Relaxed surfaces of WZr4Ge3 (P-31m)

Miller indices refer to the conventional cell with roughly a = 8.0 Å, c = 5.5 Å. A slab's termination, or an adsorbate's site, needn't be the most stable one. Unless it was free, the lattice is the bulk crystal's, which may come from another functional.

A (0001) slab (12 Ge, 4 W and 16 Zr atoms), relaxed in r2SCAN:
32
Lattice="7.9378 0 0 -3.9689 6.8743 0 0 0 25.9877" pbc="T T F"
Zr 3.969 2.291 7.666
Ge -1.572 2.748 8.88
Ge 2.375 4.139 8.88
Ge -0.803 6.861 8.88
Zr 0.995 1.74 9.032
Zr -2.959 5.143 9.032
Zr 1.964 6.866 9.032
W 0 4.583 10.141
W 3.969 2.291 10.286
Zr 2.012 0.005 11.608
Zr 6.928 1.74 11.608
Ge 1.557 2.709 11.558
Ge -2.402 4.171 11.558
Zr 2.967 5.13 11.608
Ge 0.845 6.869 11.558
Zr 0 4.583 12.942
Zr 3.969 2.291 13.046
Ge 3.124 0.006 14.429
Zr 1.002 1.744 14.38
Ge 6.371 2.703 14.429
Ge 2.412 4.166 14.429
Zr -2.959 5.135 14.38
Zr 1.957 6.87 14.38
W 0 4.583 15.702
W 3.969 2.291 15.847
Zr 2.004 0.008 16.956
Zr 6.928 1.732 16.956
Zr 2.974 5.134 16.956
Ge 4.772 0.013 17.108
Ge 1.594 2.735 17.108
Ge 5.54 4.126 17.108
Zr 0 4.583 18.322

A (0001) slab (12 Ge, 4 W and 16 Zr atoms), relaxed in r2SCAN with the first 16 atoms held:
32
Lattice="7.9378 0 0 -3.9689 6.8743 0 0 0 24.6001" pbc="T T F"
W 3.969 2.291 10.247
W 0 4.583 10.247
Ge 4.833 0 11.538
Ge 1.553 2.689 11.538
Ge -2.416 4.185 11.538
Zr 2.023 0 11.606
Zr -1.011 1.752 11.606
Zr 2.958 5.123 11.606
Zr 3.969 2.291 12.994
Zr 0 4.583 12.994
Ge 3.105 0 14.45
Zr 5.915 0 14.381
Zr 1.011 1.752 14.381
Ge -1.553 2.689 14.45
Ge 2.416 4.185 14.45
Zr -2.958 5.123 14.381
Zr 3.969 2.291 7.611
Zr 0 4.583 7.611
Ge 3.181 0 8.874
Ge -1.591 2.755 8.874
Ge 2.378 4.119 8.874
Zr 6.007 0 9.018
Zr 0.966 1.672 9.018
Zr -3.003 5.202 9.018
W 3.969 2.291 15.822
W 0 4.583 15.822
Zr 2.14 0 16.991
Ge 4.872 0 17.042
Zr -1.07 1.853 16.991
Ge 1.533 2.655 17.042
Ge -2.436 4.219 17.042
Zr 2.899 5.021 16.991

A (10-10) slab (12 Ge, 4 W and 16 Zr atoms), relaxed in r2SCAN with the first 12 atoms held:
32
Lattice="5.4939 0 0 0 7.9378 0 0 0 26.997" pbc="T T F"
Zr 4.135 2.958 10.871
Zr 1.359 4.98 10.871
Ge 4.203 0.864 12.623
Zr 1.359 1.946 12.623
Zr 4.135 5.991 12.623
Ge 1.291 7.074 12.623
Zr 4.135 2.958 14.374
Zr 1.359 4.98 14.374
W 0 0 14.914
Zr 2.747 0 14.914
Ge 1.291 2.416 15.312
Ge 4.203 5.522 15.312
Zr 1.299 1.109 7.662
Zr 4.195 6.828 7.662
Ge 4.134 1.591 8.016
Ge 1.36 6.346 8.016
Zr 2.747 3.969 8.08
W 0 3.969 8.378
Ge 1.337 2.409 10.015
Ge 4.157 5.529 10.015
W 0 0 10.321
Zr 2.747 0 10.302
Ge 4.228 1.553 16.8
Ge 1.266 6.385 16.8
W 0 3.969 17.166
Zr 2.747 3.969 17.175
Zr 1.378 0.998 17.781
Zr 4.116 6.94 17.781
Zr 4.126 2.068 19.414
Zr 1.368 5.87 19.414
Ge 1.299 3.122 19.486
Ge 4.195 4.815 19.486

A (10-11) slab (18 Ge, 6 W and 24 Zr atoms), relaxed in r2SCAN:
48
Lattice="7.9378 0 0 3.9689 8.7999 0 0 0 27.8118" pbc="T T F"
Zr 0.988 1.316 7.759
Ge 6.282 0.549 8.138
Zr 3.917 6.982 8.174
Ge 4.675 4.196 8.423
Zr 1.962 4.278 8.668
W 3.877 1.671 8.944
Ge 6.37 8.177 8.991
Zr 6.883 2.957 9.563
Zr 8.946 7.389 9.648
Ge 1.51 2.177 10.269
W 3.964 8.627 10.29
Zr 5.941 5.995 10.604
Ge 3.126 6.057 10.74
Ge 5.541 0.979 11.061
Zr 3.959 3.332 11.067
Zr 2.963 0.264 11.7
Zr 8.94 4.674 11.785
Ge 6.381 3.968 12.428
Zr 7.916 1.543 12.491
Ge 4.833 7.634 12.724
Zr 9.949 7.718 12.831
W 3.972 5.07 13.197
Ge 2.402 2.788 13.365
Zr 4.972 2.003 13.889
Zr 6.935 6.346 13.923
Ge 9.505 5.561 14.447
W 7.935 3.28 14.615
Zr 1.957 0.631 14.98
Ge 7.073 0.715 15.088
Zr 3.991 6.806 15.321
Ge 5.526 4.381 15.384
Zr 2.966 3.676 16.027
Zr 8.943 8.085 16.112
Zr 7.947 5.017 16.745
Ge 6.366 7.37 16.751
Ge 8.78 2.293 17.072
Zr 5.966 2.354 17.208
Ge 10.396 6.173 17.543
W 3.974 8.522 17.521
Zr 2.96 0.96 18.164
Zr 5.023 5.393 18.249
Ge 5.536 0.172 18.821
W 8.03 6.678 18.868
Zr 2.007 4.071 19.144
Ge 7.231 4.154 19.389
Zr 7.99 1.368 19.638
Ge 5.625 7.801 19.673
Zr 10.919 7.033 20.053

A (2-1-12) slab (30 Ge, 10 W and 40 Zr atoms), relaxed in r2SCAN:
80
Lattice="9.6535 0 0 0 13.7486 0 0 0 25.4465" pbc="T T F"
Ge 6.437 0 7.673
Ge 5.724 4.199 7.84
Ge 5.724 9.55 7.84
Zr 1.69 1.872 7.893
Zr 1.69 11.877 7.893
Zr 7.894 2.308 8.089
Zr 7.894 11.44 8.089
Ge 0.376 4.157 8.385
W 3.114 4.41 8.37
Zr 0.748 6.874 8.385
Zr 5.579 6.874 8.388
W 3.114 9.339 8.37
Ge 0.376 9.592 8.385
Ge 9.527 0 8.791
Zr 4.726 1.791 8.802
Zr 4.726 11.958 8.802
Ge 3.145 6.874 9.605
Zr 7.914 5.143 9.831
Zr 7.914 8.605 9.831
Ge 2.628 2.692 10.292
Ge 2.628 11.057 10.292
W 9.495 2.274 10.381
W 9.495 11.474 10.381
Zr 2.285 0 10.478
Zr 7.173 0 10.455
Zr 4.679 4.612 10.507
Zr 4.679 9.136 10.507
Ge 6.807 2.705 10.732
Ge 6.807 11.044 10.732
Zr 1.445 5.124 10.96
Zr 1.445 8.624 10.96
Ge 6.284 6.874 11.202
Ge 9.552 0 11.969
Zr 4.674 1.746 12.209
Zr 4.674 12.003 12.209
Ge 8.954 4.176 12.359
Ge 8.954 9.572 12.359
Zr 1.426 2.298 12.723
W 6.253 4.567 12.723
Zr 3.85 6.874 12.695
W 6.253 9.182 12.723
Zr 1.426 11.451 12.723
Zr 8.657 6.874 12.751
Ge 3.552 4.176 13.088
Ge 3.552 9.572 13.088
Zr 7.833 1.746 13.237
Zr 7.833 12.003 13.237
Ge 2.954 0 13.477
Ge 6.222 6.874 14.244
Zr 1.408 5.124 14.486
Zr 1.408 8.624 14.486
Ge 5.699 2.705 14.715
Ge 5.699 11.044 14.715
Zr 7.828 4.612 14.939
Zr 7.828 9.136 14.939
Zr 0.568 0 14.969
Zr 5.333 0 14.991
W 3.011 2.274 15.066
W 3.011 11.474 15.066
Ge 0.225 2.692 15.154
Ge 0.225 11.057 15.154
Zr 4.592 5.143 15.615
Zr 4.592 8.605 15.615
Ge 9.361 6.874 15.841
Zr 7.781 1.791 16.645
Zr 7.781 11.958 16.645
Ge 2.98 0 16.656
Ge 2.477 4.157 17.061
W 9.392 4.41 17.076
Zr 2.105 6.874 17.061
Zr 6.927 6.874 17.059
W 9.392 9.339 17.076
Ge 2.477 9.592 17.061
Zr 4.612 2.308 17.358
Zr 4.612 11.44 17.358
Zr 1.163 1.872 17.554
Ge 6.782 4.199 17.606
Ge 6.782 9.55 17.606
Zr 1.163 11.877 17.554
Ge 6.069 0 17.773
